Relaxed structures: P4/mmm BaNb7O9(001) on Fm-3m TiN(100)

1 cell of BaNb7O9(001) on 2 of TiN(100), with [010] along [001]; the film is strained by +1.0% and +1.0% in the plane and −0.5% along its normal. The learned potential PET-MAD placed the film on the substrate, for up to three pairs of terminations. DFT then relaxed up to 6 Å on each side of the interface, with the rest of the substrate held and the rest of the film rigid, and the same atoms of each slab alone.

The interface (BaN12Nb7O9Ti12), relaxed in r2SCAN+rVV10:
41
Lattice="2.9929 2.9929 0 -2.9929 2.9929 0 0 0 38.4" pbc="T T F"
N -2.991 2.993 7.672
N 0.001 2.993 7.672
Ti -1.496 4.487 7.854
Ti 1.497 4.487 7.854
N -1.497 4.488 9.835
N 1.496 4.488 9.835
Ti -0.002 2.991 9.855
Ti 2.991 2.991 9.855
Ti 1.494 1.496 11.935
Ti 1.494 4.489 11.935
N 0 2.992 11.965
N 0 5.984 11.965
N 1.495 4.489 14.041
N 1.495 1.496 14.051
Ti -0.001 2.992 14.09
Ti 2.991 2.992 14.09
Ti 1.495 1.496 16.157
N -0.001 2.993 16.215
N 2.992 2.993 16.215
Ti 1.495 4.489 16.165
N 1.495 1.496 18.311
Ti -0.001 2.993 18.289
Ti 2.992 2.993 18.289
N 1.496 4.489 18.253
O -0.001 2.993 20.391
O 0 5.985 20.391
Nb 1.495 1.497 20.521
Nb 0 0.001 22.463
O -1.498 1.497 22.516
Nb 0.002 2.991 22.463
Nb 1.493 1.497 24.563
O -0.001 2.996 24.572
O 0 5.983 24.572
O 1.487 4.487 26.619
Nb 0.001 0.009 26.693
Nb -0.002 2.985 26.693
Nb 1.489 1.499 28.678
O -0.003 2.999 28.793
O 2.984 2.993 28.793
Ba -1.498 1.502 30.588
O 1.471 1.489 30.711

The strained slab of P4/mmm BaNb7O9(001) alone (BaNb7O9), relaxed in r2SCAN+rVV10:
17
Lattice="2.9929 2.9929 0 -2.9929 2.9929 0 0 0 24" pbc="T T F"
O -2.982 2.996 6.869
O 0.011 2.997 6.869
Nb -1.486 4.492 6.975
Nb -2.982 2.996 8.886
Nb 0.011 2.996 8.886
O -1.486 1.5 9.005
O -2.983 2.994 11.042
O 0.011 2.998 11.042
Nb -1.488 4.492 11.048
O -1.495 1.497 13.08
Nb 0.012 0.012 13.153
Nb 0.009 2.988 13.154
Nb 1.5 1.502 15.138
O 0.002 0.003 15.253
O 0.009 3.002 15.254
Ba -1.487 1.505 17.048
O 1.482 1.492 17.171

The interface (BaN12Nb7O9Ti12), relaxed in r2SCAN+rVV10:
41
Lattice="2.9929 2.9929 0 -2.9929 2.9929 0 0 0 38.4" pbc="T T F"
N -2.991 2.993 7.51
N 0.001 2.993 7.51
Ti -1.496 4.487 7.692
Ti 1.497 4.487 7.692
Ti -0.002 2.991 9.693
Ti 2.991 2.991 9.693
N -1.497 4.488 9.673
N 1.496 4.488 9.673
Ti 1.494 1.496 11.773
N 0 2.992 11.803
Ti 1.494 4.489 11.773
N 0 5.984 11.803
N 1.494 1.497 13.886
Ti -0.003 2.993 13.903
Ti 2.99 2.993 13.928
N 1.494 4.49 13.886
Ti 1.493 1.498 16.003
N 2.99 2.994 16.004
Ti 1.493 4.49 16.003
N -0.004 2.994 16.053
Ti 2.989 2.994 17.922
N 1.492 1.499 18.187
N 1.493 4.491 18.187
Ti -0.006 2.997 18.538
O -0.008 2.999 20.399
Ba 2.97 3.013 20.876
O 1.477 1.514 22.531
O 1.476 4.507 22.531
Nb -0.019 3.01 22.69
Nb 1.476 1.513 24.633
Nb 1.476 4.506 24.633
O 2.973 3.01 24.652
O 1.473 1.516 26.728
Nb -0.02 3.013 26.695
O 1.476 4.509 26.728
O 2.972 3.011 28.753
Nb 1.486 1.508 28.91
Nb 1.471 4.507 28.911
Nb -0.017 3.019 30.806
O 1.481 1.518 30.931
O 1.472 4.511 30.933

The strained slab of P4/mmm BaNb7O9(001) alone (BaNb7O9), relaxed in r2SCAN+rVV10:
17
Lattice="2.9929 2.9929 0 -2.9929 2.9929 0 0 0 24" pbc="T T F"
O -0.044 3.014 6.805
Ba -0.027 0.038 6.948
O 1.463 1.528 8.759
Nb -0.034 3.023 8.849
O 1.462 4.519 8.759
Nb 1.463 1.526 10.861
O 2.959 3.024 10.89
Nb 1.463 4.521 10.861
Nb -0.033 3.025 12.934
O 1.46 1.528 12.967
O 1.463 4.521 12.967
O 2.96 3.023 14.992
Nb 1.473 1.52 15.149
Nb 1.458 4.519 15.15
Nb -0.03 3.032 17.046
O 1.468 1.53 17.171
O 1.459 4.524 17.172
